Relaxed surfaces of ScTe (Fm-3m)

Miller indices refer to the conventional cell with roughly a = 5.8 Å. A slab's termination, or an adsorbate's site, needn't be the most stable one. Unless it was free, the lattice is the bulk crystal's, which may come from another functional.

A (100) slab (3 Sc and 3 Te atoms), relaxed in RPBE with the first 2 atoms held:
6
Lattice="4.2116 0 0 0 4.2116 0 0 0 20.8561" pbc="T T F"
Te 0 0 10.428
Sc 2.106 2.106 10.428
Te 2.106 2.106 7.219
Sc 0 0 7.684
Sc 0 0 13.172
Te 2.106 2.106 13.637

A (100) slab with O added as an adsorbate (1 O, 12 Sc and 12 Te atoms), relaxed in RPBE with the first 16 atoms held:
25
Lattice="8.4232 0 0 0 8.4232 0 0 0 20.8561" pbc="T T F"
Te 2.106 2.106 5.969
Te 6.317 2.106 5.969
Te 2.106 6.317 5.969
Te 6.317 6.317 5.969
Sc 0 0 6.434
Sc 4.212 0 6.434
Sc 0 4.212 6.434
Sc 4.212 4.212 6.434
Te 0 0 9.178
Te 4.212 0 9.178
Sc 2.106 2.106 9.178
Sc 6.317 2.106 9.178
Te 0 4.212 9.178
Te 4.212 4.212 9.178
Sc 2.106 6.317 9.178
Sc 6.317 6.317 9.178
Sc 4.212 4.52 11.941
Sc 4.212 8.115 11.941
Te 2.355 2.106 12.101
Te 6.069 2.106 12.101
Te 1.941 6.317 12.443
Te 6.483 6.317 12.443
Sc 0 0.634 13.083
Sc 0 3.577 13.083
O 0 2.106 14.307

A (100) slab with O added as an adsorbate (1 O, 12 Sc and 12 Te atoms), relaxed in RPBE with the first 16 atoms held:
25
Lattice="8.4232 0 0 0 8.4232 0 0 0 20.8561" pbc="T T F"
Te 2.106 2.106 5.969
Te 6.317 2.106 5.969
Te 2.106 6.317 5.969
Te 6.317 6.317 5.969
Sc 0 0 6.434
Sc 4.212 0 6.434
Sc 0 4.212 6.434
Sc 4.212 4.212 6.434
Te 0 0 9.178
Te 4.212 0 9.178
Sc 2.106 2.106 9.178
Sc 6.317 2.106 9.178
Te 0 4.212 9.178
Te 4.212 4.212 9.178
Sc 2.106 6.317 9.178
Sc 6.317 6.317 9.178
Sc 4.214 0.002 11.939
Sc 0.002 4.214 11.939
Sc 4.215 4.215 11.947
Te 2.128 2.128 12.271
Te 6.3 2.127 12.271
Te 2.127 6.3 12.271
Te 6.301 6.301 12.271
Sc 0.003 0.003 13.195
O 0.009 0.009 14.883

A (100) slab (12 Sc and 12 Te atoms), relaxed in RPBE with the first 16 atoms held:
24
Lattice="8.4232 0 0 0 8.4232 0 0 0 20.8561" pbc="T T F"
Te 2.106 2.106 5.969
Te 6.317 2.106 5.969
Te 2.106 6.317 5.969
Te 6.317 6.317 5.969
Sc 0 0 6.434
Sc 4.212 0 6.434
Sc 0 4.212 6.434
Sc 4.212 4.212 6.434
Te 0 0 9.178
Te 4.212 0 9.178
Sc 2.106 2.106 9.178
Sc 6.317 2.106 9.178
Te 0 4.212 9.178
Te 4.212 4.212 9.178
Sc 2.106 6.317 9.178
Sc 6.317 6.317 9.178
Sc 0 0.011 11.921
Sc 0 4.201 11.921
Sc 4.212 4.229 11.92
Sc 4.212 8.406 11.92
Te 2.114 2.106 12.375
Te 6.309 2.106 12.375
Te 2.096 6.317 12.378
Te 6.327 6.317 12.378
